Relaxed point defects in C5H13O4N3S (P-1)

Each is one defect in a periodic cell, named by the atoms that it adds and removes. Nearby atoms may have rearranged, and its site needn't be the most stable one. Unless it was free, the lattice is the bulk crystal's, which may come from another functional.

Al in place of one C atom (AlC29H78N18O24S6, charge -1), loosely relaxed in r2SCAN+rVV10:
156
Lattice="-8.9795 -6.1824 0.0246 -0.7816 -3.9791 11.0995 -10.796 6.2942 0.2055" pbc="T T T"
O -6.87 -4.595 0.13
O -4.444 1.733 0.122
O -11.058 1.678 0.304
H -3.656 -1.153 0.497
H -7.953 -1.742 0.607
H -6.737 -3.775 0.682
H -13.309 -3.655 0.732
H -14.531 -1.662 0.673
O -4.577 -0.896 0.744
H -4.61 0.085 0.67
H -12.155 4.595 0.744
H -10.927 2.506 0.842
H -16.737 -1.106 0.887
H -10.153 -1.145 0.851
H -17.693 0.138 1.02
H -11.084 0.113 0.995
H -14.265 1.888 1.22
H -10.263 -3.775 1.307
H -5.838 -1.77 1.274
O -17.572 -0.795 1.327
O -10.971 -0.819 1.306
H -7.715 2.46 1.315
H -12.423 -1.675 1.442
O -6.642 -2.327 1.464
H -9.999 4.503 1.476
O -13.256 -2.195 1.566
O -10.829 3.975 1.612
H -4.426 -3.711 2.345
C -14.274 2.112 2.289
C -10.216 -3.736 2.398
C -7.717 2.49 2.407
H -6.784 -2.377 2.454
H -13.436 2.764 2.54
H -13.435 -2.233 2.566
H -10.97 3.891 2.603
H -13.587 -4.416 2.659
H -9.389 -3.099 2.72
H -3.911 -1.699 2.723
H -6.781 -4.931 2.822
H -11.174 -3.396 2.797
H -15.808 -3.172 2.8
H -8.629 2.973 2.758
S -9.942 -5.424 2.922
S -7.686 0.786 2.941
H -10.955 1.326 2.99
S -14.121 0.514 3.069
H -17.211 -0.954 3.207
H -10.682 -1.003 3.17
C -13.392 -4.65 3.698
N -3.808 -1.661 3.729
C -6.662 -4.887 3.896
O -7.133 -2.556 4.022
H -3.64 -2.577 4.138
O -13.692 -2.35 4.13
C -10.872 1.362 4.067
N -10.571 -0.986 4.185
N -17.141 -0.939 4.225
O -11.132 3.725 4.184
C -13.451 -3.577 4.544
Al -4.021 -0.101 4.461
C -9.854 -5.23 4.649
C -6.835 -3.675 4.559
H -10.462 -1.867 4.678
H -16.935 -1.806 4.71
C -7.541 0.979 4.658
C -10.961 2.583 4.727
H -9.534 -7.303 4.796
H -7.251 -1.097 4.81
C -17.237 0.244 4.845
C -10.673 0.194 4.808
C -14.055 0.87 4.788
H -13.749 -1.215 4.989
N -9.983 -4.066 5.241
N -7.648 2.146 5.248
N -9.638 -6.396 5.311
N -7.321 -0.183 5.32
N -14.176 2.07 5.303
N -13.843 -0.246 5.507
N -13.269 -3.676 5.94
N -6.686 -3.71 5.935
N -6.312 -6.04 6.006
N -10.856 2.539 6.107
N -10.562 0.202 6.177
N -12.873 -6.024 6.265
H -6.802 -2.804 6.449
C -3.292 -4.125 6.462
H -13.367 -2.797 6.469
H -3.575 -2.053 6.491
C -6.449 -4.871 6.59
C -9.865 -4.056 6.608
C -16.484 -4.02 6.637
H -10.948 3.449 6.619
C -9.515 -6.433 6.689
C -13.041 -4.827 6.671
H -10.178 -2.01 6.737
C -7.184 -0.222 6.698
H -16.723 -1.963 6.764
C -10.672 1.371 6.765
C -13.727 -0.196 6.877
N -3.415 -2.909 7.014
O -9.282 -7.568 7.232
N -9.961 -2.872 7.226
O -6.977 -1.359 7.244
N -16.583 -2.838 7.258
C -9.649 -5.219 7.351
C -7.289 0.998 7.354
O -13.484 -1.301 7.479
C -13.872 1.052 7.479
H -3.338 -2.839 8.027
H -9.919 -2.86 8.245
S -6.344 -4.675 8.318
H -16.46 -2.815 8.272
H -9.559 -5.18 8.428
S -13 -4.412 8.44
H -7.05 -6.96 8.52
H -16.143 -5.141 8.452
S -10.58 1.562 8.493
H -13.788 1.155 8.553
H -11.909 -6.529 8.705
H -11.308 -0.719 8.669
H -9.514 -0.572 8.654
H -16.055 -0.507 8.663
H -9.56 -7.712 8.801
H -13.682 -6.688 8.806
C -6.186 -6.377 8.847
H -7.205 -1.481 8.811
H -13.739 -1.429 8.985
C -10.448 -0.144 9.019
C -12.824 -6.072 9.088
O -9.737 -7.792 9.786
O -7.363 -1.538 9.802
H -10.584 -8.309 9.89
H -6.139 -6.33 9.937
H -8.172 -2.094 9.95
O -2.991 -2.989 9.97
O -13.932 -1.5 9.98
O -9.568 -2.997 10.141
H -14.756 -2.042 10.07
H -10.433 -0.113 10.111
H -12.766 -5.975 10.175
O -16.178 -2.951 10.15
H -2.876 -3.914 10.296
H -9.458 -3.934 10.436
H -3.815 -2.651 10.41
H -16.052 -3.885 10.452
H -8.433 -8.375 10.645
H -9.648 -6.327 10.563
H -10.405 -2.686 10.572
H -17.011 -2.646 10.592
H -6.004 -2.047 10.638
H -7.24 -0.076 10.594
H -13.814 -0.04 10.702
H -12.62 -2.108 10.813
O -9.504 -5.509 11.111
O -16.087 -5.442 11.17
O -13.675 0.808 11.211

Ga in place of one C atom (C29GaH78N18O24S6, charge -1), relaxed in r2SCAN+rVV10:
156
Lattice="-8.9795 -6.1824 0.0246 -0.7816 -3.9791 11.0995 -10.796 6.2942 0.2055" pbc="T T T"
O -6.89 -4.631 0.107
O -11.012 1.623 0.245
O -4.457 1.618 0.218
H -7.936 -1.764 0.58
H -6.753 -3.816 0.67
H -14.52 -1.703 0.676
H -16.813 -1.168 0.699
H -12.189 4.469 0.699
H -13.313 -3.732 0.771
H -10.128 -1.183 0.812
H -3.585 -1.217 0.763
H -17.769 0.092 0.806
H -10.912 2.448 0.794
H -4.525 0.025 0.915
H -11.069 0.071 0.946
O -17.711 -0.88 0.999
H -7.754 2.383 1.147
O -4.387 -0.895 1.246
H -10.062 -3.768 1.263
H -5.858 -1.813 1.311
O -10.963 -0.864 1.253
O -6.673 -2.358 1.424
H -12.364 -1.735 1.414
H -14.445 2.497 1.43
H -10.061 4.452 1.377
O -13.195 -2.266 1.546
O -10.878 3.913 1.561
C -7.739 2.464 2.236
C -10.064 -3.735 2.355
H -13.343 -2.353 2.536
H -6.842 -2.437 2.453
C -14.398 2.528 2.521
H -15.876 -3.104 2.585
H -8.678 2.891 2.588
H -11.009 3.859 2.553
H -4.55 -3.398 2.712
H -10.992 -3.282 2.705
H -9.191 -3.188 2.721
H -6.804 -4.844 2.845
S -7.564 0.784 2.832
H -13.561 3.151 2.844
S -9.98 -5.443 2.884
H -17.326 -0.786 2.92
H -10.949 1.312 2.933
H -4.343 1.267 2.891
S -14.16 0.831 3.037
H -4.081 -1.064 3.079
H -10.589 -1.007 3.115
C -6.689 -4.836 3.925
O -7.07 -2.484 3.885
N -17.177 -0.882 3.919
C -13.238 -4.876 3.993
C -10.864 1.353 4.011
O -13.551 -2.522 4.111
N -10.512 -0.99 4.134
N -3.956 -1.043 4.095
O -11.259 3.694 4.13
H -17.052 -1.808 4.312
C -9.875 -5.248 4.61
C -6.822 -3.588 4.553
H -10.323 -1.859 4.623
H -3.869 -1.923 4.594
C -7.509 1.054 4.56
C -13.356 -3.66 4.654
C -4.063 0.138 4.712
C -11.018 2.566 4.673
H -9.569 -7.318 4.752
H -7.196 -1.009 4.777
C -17.263 0.191 4.762
C -10.639 0.19 4.754
C -14.09 1.011 4.766
H -13.762 -1.059 4.904
N -7.654 2.249 5.081
N -9.998 -4.079 5.201
N -9.677 -6.415 5.269
N -7.298 -0.082 5.271
N -13.862 -0.155 5.419
N -14.21 2.177 5.361
N -6.704 -3.459 5.896
N -13.257 -3.702 6.035
N -12.938 -6.036 6.108
N -17.127 -0.101 6.063
N -10.543 0.198 6.124
N -10.907 2.526 6.052
H -6.83 -2.52 6.286
C -3.332 -4.121 6.524
C -16.551 -3.84 6.48
H -13.367 -2.794 6.546
H -16.864 -1.709 6.541
C -9.542 -6.457 6.644
C -9.864 -4.07 6.565
H -11.005 3.436 6.564
C -13.058 -4.868 6.695
H -3.602 -2.071 6.667
H -10.124 -2.018 6.697
C -7.208 -0.035 6.66
C -10.682 1.365 6.712
C -13.778 -0.208 6.796
Ga -6.481 -4.947 6.933
N -16.693 -2.639 7.039
O -9.364 -7.595 7.189
N -9.995 -2.894 7.191
N -3.406 -2.94 7.153
C -7.351 1.21 7.249
C -9.613 -5.233 7.305
O -13.532 -1.338 7.338
O -6.998 -1.128 7.276
C -13.955 0.997 7.47
H -16.61 -2.627 8.051
H -9.865 -2.874 8.204
H -3.349 -2.934 8.172
H -16.258 -4.883 8.35
H -9.504 -5.195 8.381
S -12.978 -4.68 8.427
S -10.606 1.556 8.442
H -13.892 1.03 8.55
H -11.899 -6.812 8.58
H -11.235 -0.753 8.645
H -4.713 -0.781 8.575
H -9.452 -0.534 8.554
H -9.599 -7.745 8.764
H -7.177 -1.388 8.806
C -12.833 -6.387 8.948
H -13.752 -1.539 8.921
H -15.992 -0.55 9.025
C -10.385 -0.143 8.961
H -6.932 -7.094 9.144
S -6.353 -4.733 9.096
C -6.053 -6.499 9.398
O -9.76 -7.815 9.751
O -7.296 -1.564 9.792
H -10.575 -8.366 9.889
H -8.108 -2.123 9.904
O -13.895 -1.648 9.907
H -12.815 -6.356 10.039
H -14.734 -2.173 10.025
O -2.986 -3.08 10.055
O -9.52 -3.026 10.068
H -10.324 -0.104 10.051
O -16.141 -3.024 10.162
H -2.892 -4.025 10.326
H -9.387 -3.958 10.375
H -5.836 -6.62 10.46
H -9.644 -6.331 10.538
H -16.033 -3.957 10.469
H -3.819 -2.769 10.497
H -10.35 -2.723 10.517
H -8.435 -8.392 10.611
H -16.973 -2.702 10.587
H -7.192 -0.144 10.587
H -5.986 -2.181 10.689
H -13.867 -0.148 10.665
H -12.576 -2.182 10.753
O -9.506 -5.523 11.098
O -16.056 -5.498 11.156
O -13.743 0.682 11.199

Ga in place of one C atom (C29GaH78N18O24S6, charge +1), relaxed in r2SCAN+rVV10:
156
Lattice="-8.9795 -6.1824 0.0246 -0.7816 -3.9791 11.0995 -10.796 6.2942 0.2055" pbc="T T T"
O -6.888 -4.61 0.13
O -4.569 1.556 0.246
O -11.068 1.659 0.23
H -7.978 -1.709 0.531
H -14.512 -1.758 0.6
H -6.752 -3.773 0.655
H -12.128 4.51 0.707
H -13.402 -3.792 0.791
H -3.564 -1.233 0.801
H -16.689 -1.14 0.836
H -10.209 -1.134 0.829
H -10.905 2.478 0.768
H -4.533 0.001 0.942
H -17.633 0.106 1.007
H -11.136 0.118 0.982
H -10.26 -3.809 1.206
H -5.815 -1.791 1.322
O -4.388 -0.925 1.257
O -17.5 -0.827 1.307
O -11.012 -0.809 1.306
H -7.729 2.453 1.311
O -6.661 -2.306 1.415
H -12.439 -1.743 1.411
H -14.364 2.527 1.399
H -9.941 4.479 1.425
O -13.26 -2.287 1.534
O -10.779 3.962 1.555
C -10.189 -3.741 2.294
H -6.838 -2.395 2.395
C -7.711 2.487 2.404
H -13.455 -2.333 2.518
C -14.329 2.56 2.491
H -10.932 3.886 2.539
H -9.333 -3.128 2.586
H -11.122 -3.342 2.697
H -4.463 -3.314 2.67
H -6.741 -4.961 2.807
H -15.837 -3.109 2.775
H -8.649 2.904 2.771
H -13.468 3.145 2.823
S -9.962 -5.426 2.855
S -7.558 0.781 2.929
H -4.392 1.274 2.892
H -10.945 1.356 2.928
S -14.167 0.855 3.012
H -10.675 -0.967 3.074
H -4.029 -1.025 3.127
H -17.158 -0.983 3.199
C -6.656 -4.918 3.886
C -13.274 -4.834 3.992
O -7.097 -2.584 3.998
C -10.86 1.381 4.006
O -13.736 -2.495 4.067
N -10.585 -0.971 4.096
N -3.89 -0.981 4.14
N -17.085 -0.965 4.219
O -11.167 3.739 4.16
C -6.824 -3.703 4.542
C -9.864 -5.22 4.553
C -13.465 -3.61 4.624
H -10.417 -1.848 4.574
H -3.717 -1.849 4.637
H -9.513 -7.328 4.704
H -16.898 -1.835 4.709
C -10.672 0.2 4.736
C -4.034 0.209 4.739
C -14.072 1.045 4.74
C -7.509 0.963 4.66
C -10.971 2.587 4.684
H -7.283 -1.12 4.796
C -17.208 0.216 4.835
H -13.82 -1.032 4.877
N -10.01 -4.034 5.13
N -9.626 -6.397 5.22
N -7.364 -0.215 5.316
N -7.604 2.129 5.259
N -14.165 2.215 5.336
N -13.884 -0.126 5.398
N -6.703 -3.738 5.926
N -6.3 -6.063 6.002
N -13.357 -3.618 6.003
N -12.865 -5.919 6.134
N -10.57 0.179 6.107
N -10.862 2.514 6.061
H -6.863 -2.835 6.44
C -3.249 -4.085 6.496
C -9.917 -3.977 6.471
H -13.489 -2.703 6.51
C -9.512 -6.448 6.572
C -6.435 -4.894 6.584
H -10.949 3.401 6.582
C -13.063 -4.74 6.691
C -16.502 -4.062 6.654
H -3.564 -2.044 6.656
H -10.222 -1.941 6.651
C -7.322 -0.278 6.698
C -10.675 1.34 6.714
H -16.679 -2.004 6.783
C -13.769 -0.175 6.775
N -3.29 -2.899 7.127
N -10.059 -2.844 7.11
O -9.28 -7.518 7.154
O -7.248 -1.437 7.233
C -9.675 -5.18 7.322
N -16.592 -2.883 7.282
O -13.58 -1.312 7.323
C -7.374 0.939 7.368
C -13.865 1.04 7.442
H -10.523 -5.289 8.019
H -8.792 -5.024 7.962
H -9.981 -2.864 8.143
H -3.312 -2.92 8.148
S -6.327 -4.69 8.318
H -16.495 -2.864 8.299
S -12.859 -4.448 8.41
H -5.082 -1.253 8.438
S -10.604 1.533 8.443
H -16.32 -5.22 8.475
H -13.771 1.072 8.519
H -6.964 -7.001 8.576
H -11.345 -0.742 8.636
H -9.545 -0.601 8.621
H -15.98 -0.493 8.647
H -9.653 -7.803 8.826
C -6.107 -6.385 8.859
H -7.318 -1.603 8.864
H -13.801 -1.484 8.931
C -10.48 -0.169 8.98
Ga -13.21 -6.471 9.276
O -9.847 -7.851 9.788
H -10.664 -8.41 9.913
H -6.027 -6.332 9.948
O -9.726 -3.091 9.905
O -7.458 -1.701 9.85
O -13.962 -1.551 9.916
H -8.303 -2.214 9.952
H -14.786 -2.093 10.041
O -3.057 -3.122 10.053
H -10.467 -0.129 10.072
O -16.186 -2.984 10.161
H -2.921 -4.062 10.344
H -9.585 -4.007 10.263
H -16.058 -3.923 10.436
H -10.514 -2.744 10.406
H -9.708 -6.341 10.546
H -3.881 -2.823 10.512
H -12.441 -6.558 10.592
H -17.017 -2.68 10.606
H -7.264 -0.209 10.565
H -8.458 -8.42 10.659
H -13.85 -0.105 10.696
H -6.138 -2.26 10.762
H -12.645 -2.117 10.765
O -16.015 -5.534 11.041
O -9.547 -5.505 11.052
O -13.707 0.717 11.242

Ga in place of one C atom (C29GaH78N18O24S6, atomic moments summing to 0.6 μB), loosely relaxed in r2SCAN+rVV10:
156
Lattice="-8.9795 -6.1824 0.0246 -0.7816 -3.9791 11.0995 -10.796 6.2942 0.2055" pbc="T T T"
O -6.886 -4.642 0.103
O -10.998 1.644 0.241
O -4.458 1.628 0.217
H -7.918 -1.721 0.506
H -6.708 -3.795 0.597
H -14.509 -1.71 0.653
H -3.53 -1.191 0.748
H -12.145 4.493 0.676
H -13.314 -3.717 0.764
H -16.744 -1.153 0.777
H -10.133 -1.163 0.802
H -10.881 2.47 0.782
H -17.695 0.107 0.898
H -11.067 0.092 0.94
H -4.48 0.054 0.902
H -10.097 -3.755 1.245
H -5.759 -1.762 1.215
O -4.335 -0.868 1.23
O -17.596 -0.84 1.177
O -10.964 -0.844 1.245
H -7.753 2.385 1.173
O -6.579 -2.313 1.318
H -12.369 -1.713 1.402
H -14.327 2.519 1.41
H -9.996 4.482 1.411
O -13.195 -2.251 1.535
O -10.826 3.952 1.558
C -10.09 -3.712 2.336
H -6.714 -2.433 2.305
C -7.742 2.465 2.262
H -13.355 -2.327 2.522
C -14.323 2.559 2.502
H -10.99 3.887 2.541
H -4.444 -3.263 2.649
H -15.878 -3.104 2.61
H -8.686 2.891 2.606
H -11.043 -3.32 2.694
H -9.253 -3.102 2.683
S -9.893 -5.409 2.871
H -6.682 -4.938 2.899
S -7.567 0.786 2.859
H -11 1.332 2.919
H -4.333 1.297 2.878
H -13.443 3.1 2.857
H -17.19 -0.85 3.01
S -14.266 0.847 3.028
H -10.636 -0.991 3.087
H -4.015 -1.03 3.061
O -6.899 -2.581 3.865
C -6.687 -4.935 3.985
C -13.216 -4.846 3.98
N -17.125 -0.971 4.021
C -10.916 1.364 3.998
O -13.592 -2.5 4.101
N -10.547 -0.977 4.106
N -3.898 -1.009 4.077
O -11.297 3.711 4.137
H -17.025 -1.912 4.398
C -9.861 -5.229 4.596
C -13.364 -3.631 4.643
C -6.819 -3.618 4.61
H -3.78 -1.885 4.576
H -10.387 -1.848 4.599
C -7.506 1.043 4.584
H -9.66 -7.327 4.739
C -10.684 0.197 4.734
C -4.021 0.17 4.697
C -11.065 2.572 4.668
H -7.11 -0.995 4.771
C -14.179 1.028 4.762
H -13.818 -1.04 4.894
C -17.324 0.065 4.874
N -7.679 2.22 5.137
N -9.96 -4.053 5.184
N -9.714 -6.408 5.254
N -7.254 -0.098 5.278
N -13.95 -0.139 5.411
N -14.319 2.191 5.357
N -6.848 -3.52 5.93
N -13.255 -3.676 6.023
N -10.957 2.517 6.047
N -12.892 -6.005 6.092
N -10.582 0.19 6.104
N -17.349 -0.159 6.164
H -6.886 -2.561 6.32
C -3.438 -4.11 6.523
C -9.79 -4.036 6.54
C -16.558 -3.903 6.537
H -13.389 -2.769 6.535
C -9.524 -6.45 6.619
H -11.064 3.412 6.566
C -13.028 -4.838 6.683
H -3.721 -2.06 6.664
H -10.19 -2.016 6.7
H -16.955 -1.822 6.655
C -7.147 -0.088 6.665
C -10.725 1.352 6.701
C -13.844 -0.193 6.792
Ga -6.955 -5.016 7.046
N -3.543 -2.932 7.15
N -16.715 -2.723 7.133
O -9.434 -7.573 7.181
N -9.963 -2.886 7.179
O -6.894 -1.19 7.25
C -9.392 -5.195 7.265
O -13.573 -1.319 7.325
C -7.321 1.138 7.282
C -14.027 1.012 7.463
H -16.608 -2.719 8.145
H -9.863 -2.878 8.202
H -3.46 -2.924 8.167
H -9.405 -5.177 8.35
H -16.219 -4.974 8.384
S -12.924 -4.645 8.413
S -10.642 1.542 8.43
H -9.466 -0.535 8.543
H -13.949 1.043 8.541
H -11.915 -6.821 8.581
H -4.732 -0.726 8.568
H -11.251 -0.767 8.658
H -9.627 -7.761 8.807
H -7.148 -1.434 8.802
C -12.834 -6.357 8.939
H -13.753 -1.522 8.92
H -15.996 -0.515 8.901
C -10.4 -0.151 8.957
S -6.403 -4.749 9.139
H -6.866 -7.136 9.252
C -5.987 -6.503 9.385
O -9.784 -7.84 9.784
O -7.305 -1.583 9.782
H -10.613 -8.382 9.909
H -8.124 -2.131 9.885
O -13.883 -1.635 9.907
H -12.822 -6.317 10.031
O -3.005 -3.073 10.037
O -9.551 -3.029 10.012
H -14.718 -2.166 10.025
H -10.327 -0.106 10.046
O -16.132 -3.035 10.144
H -9.418 -3.957 10.33
H -2.896 -4.017 10.308
H -5.626 -6.612 10.407
H -9.664 -6.343 10.534
H -16.018 -3.969 10.451
H -3.831 -2.759 10.49
H -10.369 -2.714 10.479
H -8.451 -8.427 10.625
H -16.966 -2.723 10.571
H -7.2 -0.151 10.577
H -5.994 -2.181 10.695
H -13.834 -0.138 10.657
H -12.567 -2.159 10.753
O -16.056 -5.507 11.144
O -9.515 -5.517 11.064
O -13.707 0.695 11.186

V in place of one S atom (C30H78N18O24S5V, charge +3), loosely relaxed in r2SCAN+rVV10:
156
Lattice="-8.9795 -6.1824 0.0246 -0.7816 -3.9791 11.0995 -10.796 6.2942 0.2055" pbc="T T T"
O -7.035 -4.613 0.149
O -4.323 1.698 0.166
H -14.662 -1.616 0.525
H -13.209 -3.6 0.648
H -7.916 -1.823 0.61
H -11.178 2.355 0.647
H -6.858 -3.809 0.708
H -12.191 4.444 0.741
H -10.08 -1.245 0.835
H -3.64 -1.103 0.814
H -16.976 -1.208 0.925
H -4.512 0.182 0.887
H -11.019 0.002 0.98
H -17.963 -0.001 1.103
O -13.238 -2.062 1.245
H -12.344 -1.62 1.161
O -4.474 -0.757 1.206
H -9.889 -4.006 1.305
H -5.874 -1.735 1.34
O -10.887 -0.917 1.309
O -17.818 -0.935 1.368
H -7.815 2.375 1.402
H -14.476 2.834 1.368
H -10.2 4.288 1.422
O -6.661 -2.316 1.497
O -11.027 3.741 1.538
H -13.377 -2.056 2.23
C -9.922 -3.944 2.396
H -6.788 -2.374 2.489
C -7.742 2.459 2.49
C -14.407 2.848 2.459
H -11.134 3.621 2.53
H -13.385 -4.52 2.726
H -10.839 -3.438 2.7
H -4.56 -3.111 2.67
H -9.041 -3.419 2.773
H -15.889 -3.07 2.786
H -13.582 3.483 2.789
H -6.695 -4.905 2.869
S -14.118 1.151 2.939
H -8.685 2.826 2.898
S -9.92 -5.649 2.957
H -4.301 -0.743 3.021
H -10.796 1.102 2.964
H -10.394 -1.195 3.149
S -7.449 0.787 3.056
H -17.342 -0.975 3.236
C -13.193 -4.443 3.79
O -13.283 -2.051 3.835
C -6.633 -4.886 3.95
N -4.282 -0.634 4.044
C -10.742 1.142 4.044
O -6.901 -2.519 4.117
N -10.249 -1.175 4.16
N -17.165 -0.949 4.243
O -11.178 3.485 4.167
C -13.078 -3.173 4.374
C -6.735 -3.679 4.632
H -10.088 -2.051 4.648
H -4.362 -1.463 4.621
C -4.206 0.586 4.557
C -9.807 -5.45 4.679
H -17.044 -1.826 4.736
C -14.079 1.333 4.653
C -10.938 2.353 4.701
H -9.552 -7.535 4.84
H -13.718 -0.73 4.78
C -10.477 -0.015 4.786
C -7.362 0.994 4.756
H -7.111 -1.109 4.911
C -17.253 0.223 4.881
N -3.416 -3.801 5.058
N -9.868 -4.271 5.262
N -13.897 0.154 5.319
N -7.491 2.173 5.347
N -9.654 -6.625 5.356
N -7.168 -0.183 5.43
N -12.743 -3.164 5.729
N -13.165 -5.454 5.97
N -6.639 -3.758 6.011
N -6.358 -6.096 6.051
N -10.858 2.299 6.089
H -12.695 -2.269 6.211
N -10.419 -0.016 6.165
C -3.337 -3.797 6.414
C -12.914 -4.259 6.452
H -6.72 -2.874 6.539
H -3.399 -1.759 6.536
C -9.764 -4.25 6.627
H -10.987 3.185 6.609
C -9.537 -6.631 6.724
C -6.458 -4.935 6.659
C -16.385 -3.973 6.721
H -9.906 -2.186 6.735
C -13.884 0.154 6.67
C -6.981 -0.221 6.78
C -10.611 1.143 6.752
H -16.987 -2.011 6.864
N -3.419 -2.629 7.051
N -9.8 -3.062 7.24
O -13.751 -1.079 7.188
O -9.345 -7.789 7.282
C -9.624 -5.423 7.389
N -16.713 -2.866 7.353
O -6.801 -1.317 7.353
C -13.993 1.311 7.376
C -6.94 1.058 7.482
V -13.839 -4.855 8.042
H -3.294 -2.625 8.064
H -13.739 -1.079 8.156
H -9.717 -3.04 8.262
S -6.369 -4.734 8.39
H -16.706 -2.874 8.382
H -9.509 -7.848 8.506
H -9.504 -5.374 8.463
H -16.299 -5.173 8.533
H -13.958 1.338 8.457
S -10.574 1.345 8.488
H -7.086 -7.014 8.627
H -11.919 -6.239 8.648
H -9.337 -0.706 8.619
H -11.095 -0.996 8.747
H -16.101 -0.588 8.746
C -6.218 -6.43 8.939
H -4.512 -0.926 8.91
O -13.924 -3.528 8.97
H -7.15 -1.636 8.994
C -10.274 -0.334 9.033
C -12.905 -6.2 9.139
O -9.731 -7.928 9.653
H -10.612 -8.445 9.838
H -6.173 -6.381 10.031
O -2.916 -2.994 9.953
O -7.341 -1.716 9.956
O -9.544 -3.127 10.108
H -15.489 -2.887 10.103
H -8.165 -2.273 10.054
H -10.199 -0.278 10.122
H -8.962 -8.288 10.223
H -12.824 -5.983 10.201
O -16.43 -3.116 10.174
H -2.793 -3.906 10.313
H -9.431 -4.054 10.443
H -3.721 -2.636 10.433
H -9.612 -6.368 10.534
H -16.412 -4.07 10.496
H -10.391 -2.807 10.497
H -12.702 -2.553 10.629
H -7.419 -0.217 10.636
H -13.9 0.12 10.607
H -5.934 -2.184 10.726
H -17.758 -2.492 10.992
O -9.459 -5.583 11.097
O -16.312 -5.526 11.134
O -11.94 -2.475 11.222
O -13.71 0.823 11.24

V in place of one S atom (C30H78N18O24S5V, atomic moments summing to 1 μB), relaxed in r2SCAN+rVV10:
156
Lattice="-8.9795 -6.1824 0.0246 -0.7816 -3.9791 11.0995 -10.796 6.2942 0.2055" pbc="T T T"
O -4.327 1.658 0.08
O -8.72 -1.57 0.166
O -17.333 1.629 0.261
O -10.972 1.642 0.34
H -3.597 -1.238 0.479
H -13.188 -3.696 0.645
H -14.514 -1.757 0.572
H -4.455 0.076 0.625
H -12.095 4.415 0.624
H -6.47 -3.872 0.65
H -7.918 -1.794 0.714
H -16.768 -1.25 0.833
H -10.982 2.516 0.818
O -4.431 -0.889 0.858
H -17.596 0.063 0.957
H -10.101 -1.171 1.054
O -17.594 -0.885 1.246
H -11.014 0.091 1.183
H -5.799 -1.795 1.292
H -7.875 2.339 1.267
H -14.314 2.55 1.284
O -13.212 -2.217 1.433
H -12.372 -1.694 1.411
H -10.269 -3.705 1.47
O -6.566 -2.393 1.461
O -10.911 -0.827 1.517
H -10.067 4.486 1.473
O -10.906 3.973 1.627
H -6.743 -2.465 2.446
H -13.516 -2.255 2.396
C -7.845 2.378 2.359
C -14.319 2.597 2.375
H -4.466 -3.274 2.513
C -10.254 -3.661 2.562
H -4.746 1.417 2.598
H -11.046 3.912 2.623
H -8.755 2.848 2.737
H -6.957 2.921 2.691
H -13.475 3.189 2.737
H -6.774 -5.046 2.767
H -4.28 -0.936 2.775
H -11.203 -3.263 2.923
H -9.412 -3.054 2.901
S -7.771 0.671 2.895
S -14.181 0.9 2.921
S -10.064 -5.352 3.112
H -17.162 -1.063 3.134
H -11.031 1.348 3.097
H -10.739 -0.99 3.336
C -13.545 -4.722 3.689
C -6.699 -5.017 3.846
N -4.254 -0.903 3.792
O -13.966 -2.371 3.876
O -7.15 -2.685 3.985
N -17.066 -1.053 4.148
C -10.928 1.411 4.172
O -11.197 3.779 4.236
H -3.926 -1.722 4.293
C -13.659 -3.517 4.372
N -10.695 -0.949 4.357
C -4.271 0.299 4.398
C -6.895 -3.817 4.517
H -16.894 -1.929 4.631
C -7.607 0.865 4.617
C -14.132 1.125 4.649
C -10.113 -5.149 4.844
H -7.336 -1.215 4.763
H -13.902 -0.944 4.808
C -17.239 0.113 4.781
C -11.008 2.651 4.8
H -10.504 -1.802 4.876
C -10.747 0.254 4.939
H -9.673 -7.2 4.971
N -7.669 2.039 5.207
N -14.247 2.305 5.215
N -7.419 -0.304 5.273
N -13.939 -0.032 5.328
N -10.328 -4.012 5.439
N -9.885 -6.339 5.511
N -13.418 -3.569 5.726
N -12.962 -5.866 5.755
N -6.351 -6.185 5.948
N -6.802 -3.873 5.899
H -13.501 -2.677 6.238
N -10.868 2.635 6.182
N -10.621 0.292 6.306
C -12.982 -4.692 6.378
C -3.336 -3.949 6.377
H -6.928 -2.971 6.415
C -6.528 -5.03 6.548
H -3.593 -1.886 6.463
C -16.477 -4.138 6.592
C -7.278 -0.35 6.647
H -16.694 -2.075 6.721
C -13.795 -0.043 6.705
H -10.942 3.546 6.688
C -10.441 -4.081 6.82
C -9.752 -6.399 6.88
C -10.687 1.477 6.864
N -3.441 -2.755 6.974
H -10.786 -2.037 7.074
N -16.505 -2.946 7.207
O -7.145 -1.5 7.185
O -13.564 -1.175 7.25
C -7.304 0.874 7.309
C -13.906 1.187 7.342
O -9.319 -7.483 7.379
C -10.043 -5.222 7.612
N -10.58 -2.897 7.589
H -3.316 -2.713 7.984
V -12.084 -4.299 8.124
H -16.374 -2.931 8.216
S -6.427 -4.842 8.281
H -9.875 -2.758 8.322
H -16.168 -5.273 8.409
H -13.793 1.254 8.415
H -6.912 -7.184 8.49
H -13.449 -2.088 8.492
H -9.529 -5.113 8.562
H -15.941 -0.576 8.577
H -9.499 -0.462 8.647
S -10.547 1.692 8.591
C -6.094 -6.526 8.791
H -7.166 -1.606 8.757
H -11.274 -0.577 8.899
H -9.464 -7.68 8.964
H -13.485 -5.851 8.974
O -13.326 -2.87 9.121
C -10.369 -0.008 9.126
H -12.008 -6.789 9.344
C -12.457 -5.799 9.411
H -14.237 -3.048 9.491
O -7.243 -1.668 9.759
O -9.571 -7.836 9.948
H -6.035 -6.48 9.88
O -2.867 -3.035 9.932
H -10.408 -8.367 10.03
H -8.032 -2.231 9.968
O -15.813 -3.183 10.088
H -2.76 -3.964 10.226
H -10.21 0.044 10.206
O -9.42 -3.098 10.261
H -15.905 -4.121 10.419
H -3.69 -2.7 10.38
H -13.561 -0.057 10.375
H -12.545 -5.484 10.456
H -16.581 -2.722 10.507
H -7.22 -0.231 10.53
H -8.137 -8.452 10.623
H -9.358 -4.04 10.58
H -5.873 -2.132 10.571
H -9.635 -6.363 10.702
H -10.214 -2.73 10.713
H -12.397 -2.349 10.704
O -13.594 0.637 11.048
O -16.114 -5.59 11.112
